Relaxed structures from a DFT study of (3-aminopropyl)triethoxysilane adsorbed on TiN(111), with a full layer of NH in the places of the next N

They can include metastable forms and reference structures, such as a clean host or a free molecule. Learned potentials proposed many of the starting structures, and made any amorphous part.

A slab (C9H42N77O22SiTi76), relaxed in rev-vdW-DF2 with the first 76 atoms held:
227
Lattice="13.0385 0 0 -6.5193 11.2917 0 0 0 34.0476" pbc="T T F"
O 1.715 0.198 5.007
O 6.863 0.792 5.007
O 12.009 1.387 5.007
O 4.118 1.981 5.007
O 9.264 2.576 5.007
O 1.373 3.169 5.007
O 6.519 3.764 5.007
O -1.373 4.358 5.007
O 3.774 4.953 5.007
O 8.921 5.547 5.007
O 1.029 6.142 5.007
O 6.177 6.735 5.007
O -1.715 7.329 5.007
O 3.431 7.924 5.007
O -4.46 8.518 5.007
O 0.686 9.113 5.007
O 5.833 9.707 5.007
O -2.059 10.301 5.007
O 3.088 10.895 5.007
Ti 3.431 0.397 5.958
Ti 8.578 0.99 5.958
Ti 0.686 1.585 5.958
Ti 5.833 2.179 5.958
Ti 10.979 2.773 5.958
Ti 3.088 3.368 5.958
Ti 8.234 3.962 5.958
Ti 0.344 4.556 5.958
Ti 5.49 5.15 5.958
Ti -2.401 5.745 5.958
Ti 2.745 6.339 5.958
Ti 7.892 6.934 5.958
Ti 0 7.527 5.958
Ti 5.147 8.122 5.958
Ti -2.745 8.716 5.958
Ti 2.401 9.311 5.958
Ti -5.49 9.905 5.958
Ti -0.344 10.5 5.958
Ti 4.804 11.094 5.958
N 0 0 7.18
N 5.147 0.595 7.18
N 10.293 1.189 7.18
N 2.401 1.782 7.18
N 7.549 2.377 7.18
N -0.344 2.971 7.18
N 4.804 3.566 7.18
N 9.951 4.16 7.18
N 2.059 4.755 7.18
N 7.205 5.348 7.18
N -0.686 5.943 7.18
N 4.46 6.537 7.18
N -3.431 7.132 7.18
N 1.715 7.726 7.18
N 6.863 8.321 7.18
N -1.029 8.915 7.18
N 4.118 9.508 7.18
N -3.774 10.103 7.18
N 1.373 10.697 7.18
Ti 1.715 0.198 8.401
Ti 6.863 0.792 8.401
Ti 12.009 1.387 8.401
Ti 4.118 1.981 8.401
Ti 9.264 2.576 8.401
Ti 1.373 3.169 8.401
Ti 6.519 3.764 8.401
Ti -1.373 4.358 8.401
Ti 3.774 4.953 8.401
Ti 8.921 5.547 8.401
Ti 1.029 6.142 8.401
Ti 6.177 6.735 8.401
Ti -1.715 7.329 8.401
Ti 3.431 7.924 8.401
Ti -4.46 8.518 8.401
Ti 0.686 9.113 8.401
Ti 5.833 9.707 8.401
Ti -2.059 10.301 8.401
Ti 3.088 10.895 8.401
N 3.432 0.396 9.622
N 8.578 0.991 9.623
N 0.687 1.585 9.623
N 5.834 2.179 9.623
N 10.98 2.774 9.623
N 3.088 3.368 9.623
N 8.235 3.962 9.623
N 0.344 4.556 9.623
N 5.491 5.151 9.623
N -2.401 5.745 9.623
N 2.745 6.339 9.623
N 7.893 6.933 9.623
N 0.001 7.528 9.623
N 5.147 8.123 9.623
N -2.744 8.716 9.622
N 2.403 9.311 9.623
N -5.489 9.905 9.622
N -0.342 10.5 9.622
N 4.805 11.093 9.623
Ti 0.002 0.001 10.846
Ti 5.148 0.593 10.847
Ti 10.295 1.186 10.847
Ti 2.405 1.782 10.847
Ti 7.55 2.378 10.848
Ti -0.339 2.972 10.848
Ti 4.806 3.566 10.847
Ti 2.061 4.754 10.848
Ti -0.684 5.942 10.848
Ti 4.462 6.538 10.845
Ti -3.43 7.132 10.848
Ti 1.717 7.727 10.847
Ti 6.865 8.321 10.846
Ti -1.027 8.917 10.844
Ti -3.773 10.103 10.849
Ti 1.374 10.697 10.848
Ti 9.95 4.162 10.85
Ti 7.207 5.349 10.851
Ti 4.118 9.509 10.851
N 1.716 0.198 12.066
N 6.863 0.791 12.065
N 12.01 1.384 12.063
N 4.118 1.981 12.066
N 9.261 2.575 12.065
N 1.372 3.172 12.068
N 6.522 3.763 12.069
N -1.37 4.361 12.067
N 3.775 4.953 12.064
N 8.924 5.546 12.072
N 1.029 6.14 12.066
N 6.178 6.736 12.065
N -1.715 7.329 12.063
N 3.432 7.924 12.067
N -4.46 8.518 12.066
N 0.688 9.112 12.066
N 5.836 9.707 12.066
N -2.057 10.301 12.066
N 3.089 10.894 12.07
Ti 3.433 0.397 13.297
Ti 8.583 0.987 13.296
Ti 0.689 1.583 13.294
Ti 5.831 2.179 13.295
Ti 10.979 2.773 13.283
Ti 3.085 3.368 13.297
Ti 8.235 3.962 13.313
Ti 0.34 4.564 13.313
Ti 5.487 5.149 13.294
Ti -2.399 5.741 13.31
Ti 2.747 6.344 13.292
Ti 7.899 6.936 13.297
Ti 0 7.527 13.294
Ti 5.153 8.118 13.294
Ti -2.741 8.72 13.293
Ti 2.405 9.311 13.306
Ti -5.487 9.904 13.297
Ti -0.345 10.498 13.296
Ti 4.808 11.094 13.301
N 0.001 0.001 14.384
N 5.149 0.595 14.382
N 10.297 1.191 14.379
N 2.402 1.783 14.381
N 7.55 2.373 14.383
N -0.346 2.968 14.37
N 4.802 3.566 14.38
N 9.953 4.157 14.379
N 2.062 4.756 14.379
N 7.203 5.35 14.377
N -0.684 5.946 14.382
N 4.463 6.535 14.381
N -3.427 7.134 14.38
N 1.718 7.726 14.382
N 6.865 8.318 14.383
N -1.029 8.913 14.38
N 4.123 9.506 14.377
N -3.773 10.103 14.38
N 1.372 10.698 14.382
H 5.143 0.586 15.406
H 10.309 1.22 15.402
H 2.407 1.777 15.405
H 7.529 2.31 15.404
H -0.372 2.939 15.391
H 4.796 3.561 15.404
H 9.978 4.079 15.4
H 2.103 4.785 15.401
H 7.167 5.416 15.396
H -0.708 6.013 15.41
H 4.456 6.54 15.405
H -3.374 7.162 15.402
H 1.686 7.699 15.405
H 6.872 8.322 15.407
H -1.023 8.88 15.404
H 4.154 9.49 15.398
H -3.764 10.098 15.403
H 1.335 10.689 15.404
H -6.497 11.284 15.408
H 7.803 3.895 16.725
H 0.457 4.259 16.658
H 8.793 1.122 17.084
H 8.816 6.147 17.127
H 2.737 9.935 17.097
H -0.859 2.13 17.235
H -1.739 5.011 17.325
H 4.221 10.867 17.419
O 9.657 3.63 17.568
N -0.897 5.529 17.592
C 8.306 4.121 17.68
C 0.262 4.637 17.676
C 3.228 10.608 17.818
H 1.139 5.249 17.948
C 8.3 5.616 17.941
C 8.903 0.561 18.031
H 7.265 5.991 17.992
C -0.901 2.398 18.308
H 7.89 0.282 18.369
H 7.769 3.577 18.479
H -1.092 5.95 18.505
H 1.166 2.956 18.641
C 0.177 3.45 18.645
Si 10.37 2.755 18.784
H 3.362 10.069 18.767
H -0.664 1.465 18.85
H 8.804 5.854 18.89
O 9.466 1.399 19.047
H 0.02 3.824 19.672
O 10.387 3.551 20.22
H 8.632 4.39 20.943
H 8.79 2.628 21.187
C 9.343 3.583 21.2
C 9.95 3.834 22.566
H -2.531 4.782 22.572
H 10.641 3.024 22.836
H 9.161 3.889 23.331

A slab (C9H42N77O22SiTi76), relaxed in vdW-DF2 with the first 76 atoms held:
227
Lattice="13.3432 0 0 -6.6716 11.5556 0 0 0 34.8432" pbc="T T F"
O 1.756 0.203 5.124
O 7.023 0.811 5.124
O 12.289 1.419 5.124
O 4.214 2.027 5.124
O 9.48 2.636 5.124
O 1.405 3.243 5.124
O 6.671 3.852 5.124
O -1.405 4.46 5.124
O 3.862 5.069 5.124
O 9.13 5.676 5.124
O 1.054 6.285 5.124
O 6.321 6.893 5.124
O -1.756 7.5 5.124
O 3.511 8.109 5.124
O -4.564 8.717 5.124
O 0.702 9.326 5.124
O 5.97 9.933 5.124
O -2.107 10.542 5.124
O 3.16 11.15 5.124
Ti 3.511 0.406 6.098
Ti 8.778 1.014 6.098
Ti 0.702 1.622 6.098
Ti 5.97 2.23 6.098
Ti 11.236 2.838 6.098
Ti 3.16 3.446 6.098
Ti 8.427 4.055 6.098
Ti 0.351 4.663 6.098
Ti 5.618 5.271 6.098
Ti -2.457 5.879 6.098
Ti 2.809 6.487 6.098
Ti 8.076 7.096 6.098
Ti 0 7.703 6.098
Ti 5.267 8.312 6.098
Ti -2.809 8.92 6.098
Ti 2.458 9.529 6.098
Ti -5.618 10.136 6.098
Ti -0.352 10.745 6.098
Ti 4.916 11.353 6.098
N 0 0 7.348
N 5.268 0.609 7.348
N 10.534 1.216 7.348
N 2.458 1.824 7.348
N 7.725 2.433 7.348
N -0.352 3.041 7.348
N 4.916 3.649 7.348
N 10.183 4.257 7.348
N 2.107 4.866 7.348
N 7.373 5.473 7.348
N -0.702 6.082 7.348
N 4.564 6.69 7.348
N -3.511 7.299 7.348
N 1.756 7.906 7.348
N 7.023 8.515 7.348
N -1.054 9.123 7.348
N 4.214 9.73 7.348
N -3.862 10.339 7.348
N 1.405 10.947 7.348
Ti 1.756 0.203 8.597
Ti 7.023 0.811 8.597
Ti 12.289 1.419 8.597
Ti 4.214 2.027 8.597
Ti 9.48 2.636 8.597
Ti 1.405 3.243 8.597
Ti 6.671 3.852 8.597
Ti -1.405 4.46 8.597
Ti 3.862 5.069 8.597
Ti 9.13 5.676 8.597
Ti 1.054 6.285 8.597
Ti 6.321 6.893 8.597
Ti -1.756 7.5 8.597
Ti 3.511 8.109 8.597
Ti -4.564 8.717 8.597
Ti 0.702 9.326 8.597
Ti 5.97 9.933 8.597
Ti -2.107 10.542 8.597
Ti 3.16 11.15 8.597
N 3.512 0.405 9.846
N 8.779 1.014 9.848
N 0.703 1.622 9.847
N 5.97 2.23 9.847
N 11.236 2.839 9.847
N 3.16 3.446 9.847
N 8.427 4.055 9.847
N 0.352 4.663 9.847
N 5.618 5.271 9.847
N -2.458 5.879 9.847
N 2.809 6.488 9.847
N 8.077 7.095 9.847
N 0 7.704 9.847
N 5.267 8.312 9.847
N -2.809 8.92 9.846
N 2.458 9.529 9.847
N -5.618 10.137 9.847
N -0.35 10.745 9.846
N 4.917 11.352 9.847
Ti 0.001 0.001 11.1
Ti 5.268 0.607 11.101
Ti 10.535 1.214 11.1
Ti 2.462 1.824 11.1
Ti 7.726 2.434 11.102
Ti -0.347 3.041 11.1
Ti 4.917 3.649 11.1
Ti 10.182 4.259 11.103
Ti 2.109 4.865 11.102
Ti 7.373 5.474 11.103
Ti -0.701 6.081 11.1
Ti 4.566 6.691 11.098
Ti -3.51 7.299 11.101
Ti 1.757 7.908 11.099
Ti 7.024 8.515 11.099
Ti -1.052 9.126 11.096
Ti 4.214 9.731 11.105
Ti -3.862 10.339 11.102
Ti 1.406 10.947 11.102
N 1.756 0.203 12.345
N 7.023 0.81 12.345
N 12.29 1.417 12.342
N 4.214 2.027 12.346
N 9.478 2.635 12.345
N 1.405 3.245 12.346
N 6.673 3.851 12.348
N -1.403 4.463 12.346
N 3.863 5.069 12.344
N 9.132 5.676 12.35
N 1.053 6.284 12.344
N 6.321 6.894 12.343
N -1.756 7.501 12.342
N 3.511 8.109 12.346
N -4.564 8.718 12.345
N 0.703 9.325 12.345
N 5.972 9.934 12.345
N -2.106 10.542 12.345
N 3.16 11.149 12.349
Ti 3.512 0.407 13.614
Ti 8.782 1.012 13.614
Ti 0.704 1.621 13.61
Ti 5.968 2.231 13.612
Ti 11.236 2.839 13.598
Ti 3.156 3.447 13.613
Ti 8.429 4.055 13.626
Ti 0.347 4.67 13.626
Ti 5.615 5.269 13.609
Ti -2.455 5.876 13.627
Ti 2.81 6.492 13.61
Ti 8.083 7.098 13.611
Ti 0 7.704 13.607
Ti 5.273 8.308 13.61
Ti -2.805 8.924 13.61
Ti 2.461 9.529 13.621
Ti -5.617 10.136 13.614
Ti -0.353 10.745 13.613
Ti 4.919 11.353 13.617
N 0 0.001 14.698
N 5.268 0.609 14.696
N 10.538 1.219 14.693
N 2.457 1.825 14.695
N 7.726 2.43 14.698
N -0.353 3.038 14.684
N 4.915 3.65 14.694
N 10.186 4.255 14.693
N 2.109 4.868 14.693
N 7.371 5.476 14.69
N -0.701 6.086 14.693
N 4.567 6.689 14.694
N -3.507 7.301 14.694
N 1.756 7.907 14.695
N 7.025 8.513 14.696
N -1.052 9.121 14.693
N 4.218 9.729 14.691
N -3.861 10.339 14.693
N 1.404 10.947 14.696
H 5.265 0.604 15.715
H 10.553 1.244 15.711
H 2.46 1.82 15.715
H 7.71 2.394 15.717
H -0.37 3.015 15.701
H 4.908 3.647 15.714
H 10.217 4.197 15.711
H 2.132 4.886 15.711
H 7.338 5.523 15.706
H -0.709 6.152 15.714
H 4.561 6.691 15.714
H -3.475 7.324 15.712
H 1.73 7.888 15.714
H 7.028 8.515 15.716
H -1.047 9.092 15.712
H 4.241 9.713 15.709
H -3.855 10.335 15.713
H 1.374 10.938 15.715
H -6.658 11.553 15.718
H 8.067 4.056 17.136
H 0.45 4.378 17.083
H 9.034 1.207 17.462
H 9.108 6.312 17.517
H 2.855 10.283 17.457
H -0.908 2.262 17.639
H -1.72 5.216 17.767
H 4.321 11.223 17.777
O 9.918 3.785 18.003
N -0.862 5.7 18.024
C 8.549 4.299 18.085
C 0.276 4.751 18.096
C 3.338 10.953 18.174
C 8.559 5.81 18.316
H 7.535 6.196 18.324
C 9.144 0.641 18.393
H 1.164 5.329 18.373
H 8.145 0.355 18.734
C -0.945 2.502 18.711
H 8.003 3.783 18.883
H -1.029 6.122 18.935
H 1.128 3.038 19.057
C 0.156 3.548 19.064
H 3.477 10.418 19.115
H -0.703 1.565 19.228
Si 10.621 2.86 19.203
H 9.03 6.058 19.271
O 9.707 1.492 19.433
H 0.003 3.914 20.085
O 10.654 3.626 20.669
H 8.905 4.524 21.356
H 9.013 2.776 21.647
C 9.58 3.711 21.647
C 10.183 3.985 23.021
H -2.582 4.911 23.009
H 10.844 3.168 23.316
H 9.391 4.079 23.768
